Relaxed structures from a DFT study of Mg on Ga's site at the intrinsic stacking fault on (111) in GaP (F-43m)

They can include metastable forms, forms that only their symmetry keeps from distorting, and reference structures, such as a clean host or a free molecule. Many lattices were held, and may come from another functional. Learned potentials proposed many of the starting structures, and made any amorphous part.

A periodic cell with the fault and a point defect at one site (95 Ga, 1 Mg and 96 P atoms, charge -1), relaxed in r2SCAN:
192
Lattice="11.5961 -6.695 0 0 13.3901 0 0 0 25.2799" pbc="T T T"
P 7.73 -0.001 2.348
P 9.664 3.346 2.347
P -0.001 6.692 2.348
P 3.865 6.692 2.348
P 7.731 6.694 2.348
P 5.797 10.041 2.348
P 9.665 -3.35 2.353
P 3.865 -0.002 2.351
P 1.932 3.345 2.351
P 5.796 3.345 2.353
P 1.932 10.043 2.353
P 0 13.388 2.351
Ga 1.933 -1.116 3.147
Ga 5.798 -1.117 3.142
Ga 9.661 -1.117 3.139
Ga 0.001 2.229 3.147
Ga 3.863 2.229 3.147
Ga 7.732 2.231 3.139
Ga 1.933 5.577 3.142
Ga 5.8 5.578 3.139
Ga 9.663 5.577 3.142
Ga 0 8.924 3.139
Ga 3.865 8.923 3.139
Ga 7.729 8.926 3.139
P 1.933 -1.115 5.509
P 5.797 -1.118 5.505
P 9.66 -1.117 5.501
P 0.003 2.227 5.51
P 3.863 2.227 5.51
P 7.734 2.231 5.501
P 1.933 5.575 5.505
P 5.802 5.578 5.501
P 9.664 5.577 5.505
P 0.001 8.92 5.501
P 3.865 8.92 5.5
P 7.728 8.926 5.501
Ga 9.66 -5.578 6.294
Ga 7.73 -2.233 6.3
Ga 11.591 -2.233 6.294
Ga 1.933 1.113 6.326
Ga 5.802 1.117 6.294
Ga 9.663 1.113 6.296
Ga 3.871 4.462 6.294
Ga 7.733 4.462 6.3
Ga 1.933 7.806 6.299
Ga 5.798 7.808 6.296
Ga 0.002 11.15 6.294
Ga 3.864 11.15 6.294
P 11.59 -2.23 8.649
P 5.806 1.117 8.649
P 3.872 4.466 8.65
P 9.657 7.812 8.649
P 0 11.148 8.649
P 3.866 11.148 8.649
P 7.731 -2.234 8.661
P 1.933 1.114 8.683
P 9.664 1.114 8.656
P 7.731 4.461 8.662
P 1.933 7.808 8.661
P 5.799 7.808 8.656
Ga 9.665 -3.351 9.461
Ga 3.888 -0.015 9.461
Ga 7.733 -0.001 9.458
Ga 11.595 -0.002 9.457
Ga 5.797 3.344 9.461
Ga 9.665 3.344 9.458
Ga 1.933 3.371 9.461
Ga 3.868 6.693 9.458
Ga 7.73 6.694 9.458
Ga 11.574 6.68 9.461
Ga 1.933 10.042 9.461
Ga 5.798 10.038 9.458
P 9.675 -3.354 11.836
P 3.949 -0.048 11.798
P 7.758 -0.007 11.832
P 11.59 0.025 11.832
P 5.788 3.341 11.837
P 9.645 3.328 11.832
P 1.934 3.442 11.798
P 11.514 6.647 11.798
P 3.874 6.721 11.832
P 7.706 6.688 11.832
P 5.817 10.023 11.832
P 1.933 10.055 11.836
Ga 3.895 -2.231 12.61
Ga 7.742 -2.238 12.618
Mg 1.934 1.115 12.622
Ga 5.813 1.09 12.611
Ga 9.664 1.116 12.628
Ga 0.016 4.487 12.61
Ga 3.851 4.488 12.61
Ga 7.722 4.457 12.618
Ga 11.568 4.463 12.611
Ga 1.934 7.822 12.618
Ga 5.799 7.811 12.628
Ga 9.651 7.785 12.61
P 9.669 -5.584 15
P 3.869 -2.222 15
P 7.732 -2.231 15.001
P 5.794 1.111 15
P 9.664 1.118 15.009
P 0.009 4.464 15
P 3.858 4.463 15
P 7.731 4.465 15.001
P 11.594 4.472 15
P 1.933 7.814 15.001
P 5.799 7.812 15.009
P 1.934 1.118 15.098
Ga 5.794 -3.342 15.789
Ga 9.67 -3.349 15.78
Ga 0.013 0.009 15.818
Ga 3.854 0.009 15.819
Ga 7.726 0.003 15.788
Ga 1.933 3.336 15.819
Ga 5.794 3.347 15.78
Ga 9.669 3.353 15.789
Ga 0.002 6.691 15.789
Ga 3.864 6.691 15.788
Ga 7.737 6.699 15.789
Ga 1.934 10.05 15.78
P 5.801 -3.344 18.162
P 9.666 -3.347 18.155
P 3.879 -0.006 18.187
P 7.731 0 18.161
P 5.795 3.349 18.155
P 1.932 3.366 18.187
P 9.661 3.351 18.162
P 0.002 6.7 18.161
P 3.863 6.7 18.161
P 7.73 6.695 18.162
P 11.582 6.689 18.187
P 1.933 10.048 18.155
Ga 7.733 -4.462 18.944
Ga 9.666 -1.115 18.943
Ga 7.728 2.233 18.943
Ga 5.796 5.581 18.943
Ga 0 8.932 18.943
Ga 3.865 8.932 18.943
Ga 1.933 -1.112 18.951
Ga 5.806 -1.117 18.964
Ga 0.001 2.233 18.951
Ga 3.864 2.234 18.95
Ga 1.933 5.59 18.963
Ga 9.656 5.577 18.963
P 7.732 -4.462 21.316
P 11.594 -4.461 21.322
P 1.932 -1.115 21.322
P 5.804 -1.118 21.33
P 9.664 -1.115 21.316
P 3.866 2.234 21.322
P 7.728 2.233 21.316
P 1.932 5.588 21.33
P 5.796 5.58 21.316
P 9.657 5.578 21.33
P -0.001 8.93 21.316
P 3.865 8.93 21.316
Ga 9.662 -5.578 22.108
Ga 3.865 -2.23 22.108
Ga 7.736 -2.233 22.111
Ga 1.932 1.118 22.107
Ga 5.798 1.117 22.108
Ga 9.663 1.118 22.102
Ga -0.001 4.466 22.108
Ga 3.864 4.466 22.108
Ga 7.725 4.462 22.111
Ga 1.932 7.819 22.111
Ga 5.798 7.813 22.102
Ga -0.001 11.16 22.108
P 9.663 -5.579 24.476
P 3.865 -2.231 24.476
P 7.734 -2.233 24.478
P 1.932 1.116 24.475
P 5.797 1.116 24.476
P 9.663 1.116 24.471
P -0.001 4.464 24.476
P 3.865 4.464 24.476
P 7.727 4.462 24.477
P 1.932 7.815 24.477
P 5.797 7.811 24.471
P -0.001 11.159 24.476
Ga 5.798 -3.347 25.263
Ga 9.665 -3.349 25.268
Ga -0.001 0 25.266
Ga 3.865 0 25.265
Ga 7.731 0 25.263
Ga 1.932 3.348 25.265
Ga 5.795 3.347 25.269
Ga 9.662 3.348 25.263
Ga -0.001 6.696 25.263
Ga 3.865 6.696 25.263
Ga 7.73 6.695 25.263
Ga 1.932 10.046 25.268

A periodic cell with the fault and a point defect at one site (95 Ga, 1 Mg and 96 P atoms, charge -1), relaxed in r2SCAN:
192
Lattice="11.5961 -6.695 0 0 13.3901 0 0 0 25.2799" pbc="T T T"
P 9.662 -3.351 2.347
P 3.861 0 2.347
P 11.594 -0.011 2.341
P 1.93 3.344 2.347
P 9.663 3.348 2.347
P 5.804 3.351 2.341
P 7.731 6.695 2.347
P 1.929 10.043 2.347
P 5.788 10.046 2.341
P 7.729 -0.001 2.352
P 3.863 6.694 2.352
P 11.594 6.694 2.353
Ga 5.793 -1.114 3.144
Ga 9.661 -1.121 3.144
Ga 3.873 2.236 3.128
Ga 7.733 2.232 3.144
Ga 11.594 2.219 3.128
Ga 1.931 5.574 3.144
Ga 5.8 5.581 3.144
Ga 3.86 8.927 3.144
Ga 7.719 8.931 3.128
Ga 11.594 -4.465 3.152
Ga 9.662 5.578 3.152
Ga 1.93 12.273 3.152
P 7.715 -4.454 5.481
P 1.926 -1.112 5.511
P 5.792 -1.112 5.506
P 9.662 -1.122 5.506
P -0.001 2.225 5.511
P 3.88 2.241 5.481
P 7.735 2.235 5.506
P 1.932 5.573 5.506
P 5.803 5.583 5.506
P 9.669 5.583 5.511
P -0.001 8.908 5.481
P 3.859 8.929 5.506
Ga 9.637 -5.564 6.301
Ga 3.856 -2.227 6.304
Ga 7.724 -2.232 6.295
Ga 1.958 1.131 6.301
Ga 5.801 1.122 6.295
Ga 9.666 1.11 6.295
Ga -0.001 4.453 6.304
Ga 3.871 4.463 6.295
Ga 7.739 4.469 6.304
Ga 1.929 7.805 6.295
Ga 5.794 7.817 6.295
Ga 0 11.128 6.3
P 9.591 -5.536 8.629
P 2.008 1.16 8.629
P 0.001 11.074 8.628
P 3.856 -2.224 8.668
P 7.713 -2.215 8.659
P 5.823 1.125 8.659
P 9.66 1.093 8.659
P 0.001 4.451 8.668
P 3.885 4.48 8.66
P 7.743 4.471 8.668
P 1.939 7.787 8.659
P 5.776 7.82 8.659
Ga 9.636 -3.35 9.436
Ga 5.788 -3.34 9.447
Ga 3.879 0.028 9.436
Ga 7.732 0.001 9.449
Ga 1.963 3.345 9.437
Ga 9.683 3.325 9.436
Ga 5.811 3.355 9.447
Ga 0.002 6.683 9.447
Ga 3.867 6.696 9.449
Ga 7.721 6.723 9.436
Ga 1.917 10.02 9.436
Mg 0.002 0.001 9.464
P 9.664 -3.354 11.828
P 5.8 -3.346 11.831
P 3.862 0.007 11.828
P 7.733 0.001 11.831
P 1.937 3.341 11.828
P 5.801 3.349 11.831
P 9.674 3.351 11.828
P 0.003 6.696 11.831
P 3.868 6.696 11.831
P 7.739 6.702 11.828
P 1.927 10.046 11.828
P 0.003 0.001 11.932
Ga 3.863 -2.228 12.614
Ga 7.739 -2.233 12.62
Ga 5.795 1.113 12.62
Ga 9.665 1.123 12.62
Ga 0.002 4.459 12.614
Ga 3.862 4.462 12.62
Ga 7.739 4.468 12.614
Ga 1.936 7.818 12.62
Ga 5.806 7.808 12.62
Ga 9.677 -5.584 12.654
Ga 1.925 1.111 12.654
Ga 0.002 11.172 12.654
P 9.654 -5.571 15.033
P 3.865 -2.229 15.002
P 7.733 -2.23 15.004
P 1.948 1.124 15.033
P 5.802 1.117 15.004
P 9.666 1.115 15.004
P 0.003 4.461 15.002
P 3.869 4.465 15.005
P 7.737 4.466 15.002
P 1.936 7.81 15.005
P 5.8 7.813 15.004
P 0.003 11.145 15.033
Ga 5.798 -3.345 15.79
Ga 9.664 -3.342 15.803
Ga 0.003 0.001 15.79
Ga 3.874 0 15.803
Ga 7.734 0.001 15.791
Ga 9.663 3.344 15.803
Ga 1.938 3.353 15.803
Ga 5.804 3.35 15.79
Ga 0.003 6.693 15.79
Ga 3.869 6.696 15.791
Ga 7.728 6.696 15.803
Ga 1.939 10.039 15.803
P 5.799 -3.348 18.161
P 9.665 -3.343 18.17
P 0.001 0 18.163
P 3.87 -0.003 18.17
P 7.732 0 18.162
P 5.799 3.347 18.161
P 9.661 3.345 18.17
P 1.934 3.352 18.17
P 0.001 6.695 18.161
P 3.866 6.695 18.162
P 7.728 6.692 18.17
P 1.938 10.04 18.17
Ga 7.732 -4.464 18.951
Ga 1.933 -1.116 18.951
Ga 5.802 -1.118 18.953
Ga 9.665 -1.113 18.954
Ga 0.001 2.231 18.951
Ga 3.867 2.231 18.951
Ga 7.729 2.23 18.954
Ga 1.934 5.582 18.954
Ga 5.796 5.577 18.953
Ga 9.665 5.579 18.951
Ga 0.001 8.926 18.951
Ga 3.869 8.925 18.953
P 5.799 -1.118 21.32
P 9.663 -1.115 21.32
P -0.001 2.229 21.318
P 3.865 2.23 21.32
P 7.728 2.229 21.32
P 1.932 5.58 21.32
P 5.796 5.577 21.32
P 9.663 5.578 21.318
P -0.001 8.925 21.32
P 3.866 8.924 21.32
P 7.73 8.925 21.319
P 1.931 12.273 21.318
Ga 7.731 -2.233 22.11
Ga 1.932 1.115 22.109
Ga 5.797 1.114 22.111
Ga 9.662 1.116 22.11
Ga -0.001 4.461 22.106
Ga 3.863 4.462 22.11
Ga 7.731 4.463 22.106
Ga 1.933 7.811 22.11
Ga 5.798 7.808 22.11
Ga 9.663 7.81 22.109
Ga -0.001 11.157 22.109
Ga 3.864 11.158 22.106
P 7.729 -2.233 24.475
P 11.594 -2.236 24.469
P 1.93 1.114 24.474
P 5.796 1.114 24.475
P 9.661 1.114 24.475
P 3.863 4.462 24.475
P 7.731 4.463 24.469
P 11.594 4.462 24.474
P 1.931 7.809 24.475
P 5.796 7.809 24.475
P 9.662 7.809 24.474
P 3.861 11.158 24.469
Ga 9.662 -3.35 25.266
Ga 3.863 -0.002 25.266
Ga 7.729 -0.001 25.268
Ga 11.594 -0.006 25.261
Ga 1.93 3.345 25.266
Ga 5.8 3.348 25.261
Ga 9.662 3.347 25.266
Ga 3.864 6.693 25.268
Ga 7.73 6.693 25.266
Ga 11.594 6.693 25.271
Ga 1.931 10.042 25.266
Ga 5.792 10.043 25.261

A periodic cell with the fault and a point defect at one site (95 Ga, 1 Mg and 96 P atoms, charge -1), relaxed in r2SCAN:
192
Lattice="11.5961 -6.695 0 0 13.3901 0 0 0 25.2799" pbc="T T T"
P 7.73 -0.001 2.347
P 3.865 6.694 2.347
P 5.801 -3.35 2.354
P 9.663 -3.349 2.352
P 0 -0.001 2.351
P 3.865 -0.001 2.352
P 1.932 3.346 2.352
P 5.795 3.345 2.354
P 9.663 3.347 2.352
P 0 6.698 2.354
P 7.731 6.694 2.352
P 1.932 10.042 2.352
Ga 7.733 -4.465 3.145
Ga 1.932 -1.116 3.142
Ga 5.799 -1.116 3.139
Ga 9.663 -1.116 3.139
Ga 0 2.231 3.142
Ga 3.863 2.23 3.145
Ga 7.73 2.23 3.139
Ga 1.933 5.579 3.139
Ga 5.797 5.579 3.139
Ga 9.663 5.579 3.142
Ga 0 8.928 3.145
Ga 3.865 8.925 3.139
P 7.734 -4.465 5.509
P 1.934 -1.116 5.508
P 5.8 -1.115 5.503
P 9.664 -1.116 5.503
P 0.002 2.23 5.508
P 3.866 2.23 5.509
P 7.733 2.231 5.503
P 1.935 5.579 5.503
P 5.8 5.58 5.504
P 9.666 5.579 5.508
P 0.002 8.928 5.509
P 3.867 8.926 5.503
Ga 9.667 -5.58 6.305
Ga 3.868 -2.232 6.294
Ga 7.732 -2.231 6.296
Ga 1.933 1.115 6.305
Ga 5.801 1.116 6.296
Ga 9.665 1.114 6.296
Ga 0.002 4.464 6.294
Ga 3.868 4.464 6.296
Ga 7.732 4.463 6.294
Ga 1.935 7.809 6.296
Ga 5.799 7.811 6.296
Ga 0.002 11.16 6.305
P 9.669 -5.58 8.666
P 3.87 -2.233 8.654
P 7.732 -2.231 8.657
P 1.934 1.115 8.666
P 5.803 1.117 8.657
P 9.667 1.114 8.657
P 0.003 4.465 8.654
P 3.87 4.464 8.657
P 7.732 4.462 8.654
P 1.936 7.809 8.657
P 5.799 7.812 8.657
P 0.003 11.161 8.666
Ga 5.801 -3.347 9.46
Ga 9.666 -3.343 9.454
Ga 0.003 0 9.485
Ga 3.873 -0.002 9.454
Ga 7.734 0 9.458
Ga 5.802 3.348 9.46
Ga 9.663 3.345 9.454
Ga 1.936 3.352 9.454
Ga 0.003 6.695 9.46
Ga 3.869 6.695 9.458
Ga 7.73 6.693 9.454
Ga 1.939 10.04 9.454
P 5.802 -3.347 11.833
P 9.666 -3.339 11.82
P 3.876 -0.003 11.82
P 7.734 0 11.829
P 5.8 3.347 11.833
P 9.659 3.343 11.82
P 1.936 3.357 11.82
P 0.003 6.696 11.833
P 3.868 6.696 11.829
P 7.726 6.691 11.82
P 1.943 10.038 11.82
P 0.003 0 11.854
Ga 9.644 -5.566 12.634
Ga 3.867 -2.231 12.633
Ga 7.735 -2.23 12.632
Ga 1.958 1.129 12.634
Ga 5.802 1.114 12.632
Ga 9.664 1.116 12.632
Ga 0.003 4.463 12.633
Ga 3.867 4.465 12.632
Ga 7.734 4.464 12.634
Ga 1.937 7.811 12.632
Ga 5.8 7.809 12.632
Ga 0.003 11.132 12.634
P 9.583 -5.531 14.971
P 3.856 -2.225 15.008
P 7.714 -2.213 15.006
P 5.824 1.123 15.006
P 9.658 1.092 15.006
P 2.018 1.164 14.971
P 0.001 4.451 15.008
P 3.885 4.482 15.006
P 7.743 4.47 15.008
P 1.94 7.787 15.006
P 5.774 7.818 15.006
P 0.001 11.064 14.971
Ga 5.789 -3.341 15.787
Ga 9.638 -3.348 15.779
Mg 0.002 0.001 15.781
Ga 3.88 0.024 15.779
Ga 7.732 0.001 15.796
Ga 1.961 3.348 15.779
Ga 9.679 3.325 15.779
Ga 5.811 3.355 15.787
Ga 0.001 6.683 15.787
Ga 3.867 6.696 15.796
Ga 7.719 6.719 15.779
Ga 1.92 10.02 15.779
P 9.668 -3.351 18.157
P 5.795 -3.347 18.159
P 3.859 -0.003 18.158
P 7.73 0 18.166
P 1.926 3.344 18.157
P 5.798 3.348 18.159
P 9.663 3.353 18.158
P -0.001 6.693 18.159
P 3.864 6.695 18.166
P 7.735 6.692 18.157
P 1.932 10.049 18.158
P 11.594 -6.695 18.25
Ga 7.733 -4.465 18.938
Ga 5.791 -1.113 18.943
Ga 9.663 -1.123 18.943
Ga 3.861 2.23 18.938
Ga 7.736 2.236 18.943
Ga 1.931 5.572 18.943
Ga 5.804 5.582 18.943
Ga -0.001 8.931 18.938
Ga 3.858 8.93 18.943
Ga 1.919 -1.108 18.972
Ga -0.001 2.217 18.972
Ga 9.675 5.586 18.972
P 11.594 -4.448 21.341
P 5.796 -1.118 21.318
P 9.662 -1.115 21.318
P 3.861 2.23 21.313
P 7.726 2.232 21.318
P 11.594 2.233 21.313
P 1.928 5.58 21.318
P 5.795 5.576 21.317
P 9.647 5.57 21.341
P 3.865 8.927 21.318
P 7.729 8.925 21.313
P 1.945 12.265 21.341
Ga 7.73 -2.233 22.101
Ga 11.593 -2.224 22.119
Ga 1.929 1.114 22.105
Ga 5.794 1.114 22.101
Ga 9.661 1.118 22.101
Ga 3.861 4.462 22.101
Ga 7.721 4.459 22.119
Ga 11.594 4.464 22.106
Ga 1.93 7.812 22.101
Ga 5.797 7.809 22.101
Ga 9.662 7.81 22.106
Ga 3.87 11.154 22.119
P 7.73 -2.233 24.473
P 11.594 -2.226 24.486
P 1.932 1.116 24.477
P 5.795 1.114 24.473
P 9.661 1.116 24.473
P 3.862 4.462 24.473
P 7.723 4.459 24.486
P 11.594 4.461 24.477
P 1.931 7.812 24.473
P 5.797 7.809 24.473
P 9.66 7.811 24.477
P 3.869 11.154 24.486
Ga 9.662 -3.348 25.264
Ga 3.864 -0.001 25.264
Ga 7.729 -0.001 25.259
Ga 11.594 0.005 25.267
Ga 1.931 3.347 25.264
Ga 5.791 3.344 25.267
Ga 9.661 3.347 25.264
Ga 3.863 6.694 25.259
Ga 7.729 6.694 25.264
Ga 11.594 6.694 25.262
Ga 1.931 10.042 25.264
Ga 5.802 10.039 25.267

A periodic cell with the fault and a point defect at one site (95 Ga, 1 Mg and 96 P atoms, charge -1), relaxed in r2SCAN:
192
Lattice="11.5961 -6.695 0 0 13.3901 0 0 0 25.2799" pbc="T T T"
P 9.646 -3.336 2.324
P 5.815 3.359 2.324
P 1.932 10.024 2.324
P 5.792 -3.344 2.351
P 0.005 0.005 2.354
P 3.858 0.005 2.355
P 7.725 0.005 2.35
P 1.932 3.342 2.354
P 9.67 3.351 2.351
P -0.001 6.689 2.351
P 3.866 6.69 2.351
P 7.737 6.7 2.351
Ga 7.727 -4.456 3.141
Ga 11.569 -4.446 3.143
Ga 5.789 -1.109 3.147
Ga 9.656 -1.114 3.141
Ga 3.892 2.249 3.142
Ga 7.735 2.239 3.14
Ga 1.933 5.571 3.148
Ga 5.805 5.581 3.141
Ga 9.672 5.585 3.148
Ga 0.003 8.922 3.141
Ga 3.861 8.922 3.141
Ga 1.931 12.244 3.143
P 11.521 -4.42 5.472
P 5.788 -1.108 5.512
P 9.646 -1.1 5.506
P 7.754 2.241 5.506
P 11.593 2.209 5.506
P 3.941 2.276 5.471
P 1.934 5.568 5.512
P 5.817 5.596 5.506
P 9.674 5.586 5.513
P 3.87 8.905 5.506
P 7.709 8.936 5.507
P 1.934 12.188 5.472
Ga 9.652 -5.554 6.278
Ga 7.72 -2.224 6.289
Ga 11.571 -2.234 6.276
Mg 1.934 1.117 6.29
Ga 5.81 1.142 6.277
Ga 9.664 1.116 6.29
Ga 3.893 4.461 6.277
Ga 7.742 4.471 6.289
Ga 1.934 7.799 6.289
Ga 5.798 7.812 6.29
Ga 0.017 11.137 6.277
Ga 3.851 11.138 6.277
P 9.67 -5.581 8.657
P 3.864 -2.225 8.657
P 7.73 -2.231 8.661
P 5.792 1.114 8.657
P 9.664 1.115 8.661
P 0.006 4.458 8.656
P 3.862 4.458 8.657
P 7.734 4.464 8.661
P 1.934 7.808 8.661
P 5.8 7.811 8.661
P 0.002 11.165 8.656
P 1.934 1.116 8.75
Ga 5.791 -3.344 9.446
Ga 9.668 -3.349 9.445
Ga 7.725 0.005 9.446
Ga 5.796 3.345 9.445
Ga 9.672 3.35 9.446
Ga 0 6.687 9.445
Ga 3.868 6.687 9.446
Ga 7.739 6.7 9.446
Ga 1.933 10.046 9.445
Ga 0.014 0.008 9.477
Ga 3.853 0.008 9.477
Ga 1.934 3.333 9.477
P 5.798 -3.348 11.832
P 9.665 -3.348 11.832
P 7.731 0 11.831
P 5.799 3.347 11.832
P 9.664 3.346 11.831
P 0 6.694 11.831
P 3.867 6.695 11.831
P 7.732 6.695 11.832
P 1.933 10.043 11.832
P 3.878 -0.007 11.857
P 1.934 3.361 11.857
P 11.585 6.688 11.857
Ga 9.66 -5.578 12.635
Ga 7.732 -2.233 12.623
Ga 11.594 -2.229 12.635
Ga 1.933 1.116 12.62
Ga 5.803 1.116 12.635
Ga 9.664 1.115 12.622
Ga 3.869 4.466 12.635
Ga 7.731 4.463 12.623
Ga 1.933 7.811 12.622
Ga 5.799 7.81 12.622
Ga -0.001 11.153 12.635
Ga 3.867 11.154 12.635
P 9.661 -5.577 15.014
P 7.73 -2.231 15.006
P 11.593 -2.23 15.014
P 1.933 1.116 15.004
P 5.801 1.119 15.014
P 9.664 1.116 15.004
P 3.869 4.465 15.014
P 7.733 4.464 15.005
P 1.933 7.81 15.005
P 5.799 7.811 15.004
P 0.001 11.154 15.014
P 3.865 11.155 15.014
Ga 5.8 -3.349 15.797
Ga 9.661 -3.346 15.802
Ga 0.002 0 15.794
Ga 3.865 0.001 15.794
Ga 7.733 0 15.798
Ga 1.933 3.347 15.795
Ga 5.802 3.35 15.801
Ga 9.663 3.346 15.798
Ga 0 6.697 15.797
Ga 3.867 6.697 15.798
Ga 7.73 6.695 15.798
Ga 1.933 10.039 15.801
P 5.799 -3.348 18.163
P 9.663 -3.347 18.168
P 0 0 18.161
P 3.864 0.001 18.161
P 7.732 0 18.164
P 1.932 3.347 18.161
P 5.798 3.348 18.167
P 9.662 3.347 18.164
P -0.001 6.696 18.163
P 3.865 6.696 18.164
P 7.729 6.695 18.164
P 1.932 10.042 18.167
Ga 5.797 -1.115 18.949
Ga 1.932 5.578 18.949
Ga 9.664 5.58 18.949
Ga 7.73 -4.464 18.955
Ga 1.933 -1.115 18.953
Ga 9.664 -1.115 18.955
Ga 0.001 2.231 18.953
Ga 3.864 2.231 18.953
Ga 7.731 2.231 18.955
Ga 5.797 5.58 18.955
Ga -0.001 8.927 18.955
Ga 3.866 8.927 18.955
P 7.729 -4.463 21.32
P 1.932 -1.115 21.318
P 5.795 -1.114 21.312
P 9.663 -1.115 21.32
P 0 2.231 21.318
P 3.864 2.232 21.318
P 7.731 2.232 21.32
P 11.595 2.232 21.319
P 1.932 5.577 21.312
P 5.797 5.58 21.32
P 9.665 5.581 21.313
P 3.865 8.927 21.319
Ga 9.663 -5.579 22.11
Ga 3.865 -2.23 22.11
Ga 7.726 -2.228 22.105
Ga 1.932 1.116 22.114
Ga 5.797 1.116 22.11
Ga 9.663 1.116 22.113
Ga 0 4.463 22.11
Ga 3.864 4.464 22.109
Ga 7.735 4.467 22.105
Ga 1.932 7.807 22.105
Ga 5.797 7.811 22.114
Ga -0.001 11.159 22.11
P 9.664 -5.577 24.471
P 3.862 -2.23 24.471
P 7.72 -2.225 24.465
P 1.932 1.117 24.477
P 5.795 1.118 24.471
P 9.663 1.117 24.477
P -0.001 4.462 24.471
P 3.865 4.462 24.471
P 7.74 4.47 24.465
P 1.932 7.801 24.464
P 5.797 7.812 24.477
P 0.001 11.16 24.471
Ga 5.793 -3.345 25.268
Ga 9.652 -3.34 25.252
Ga 0 0.001 25.276
Ga 3.864 0.001 25.276
Ga 7.726 0.004 25.268
Ga 1.932 3.348 25.276
Ga 9.668 3.35 25.268
Ga 5.809 3.355 25.251
Ga -0.001 6.691 25.268
Ga 3.866 6.691 25.268
Ga 7.734 6.7 25.269
Ga 1.932 10.03 25.252
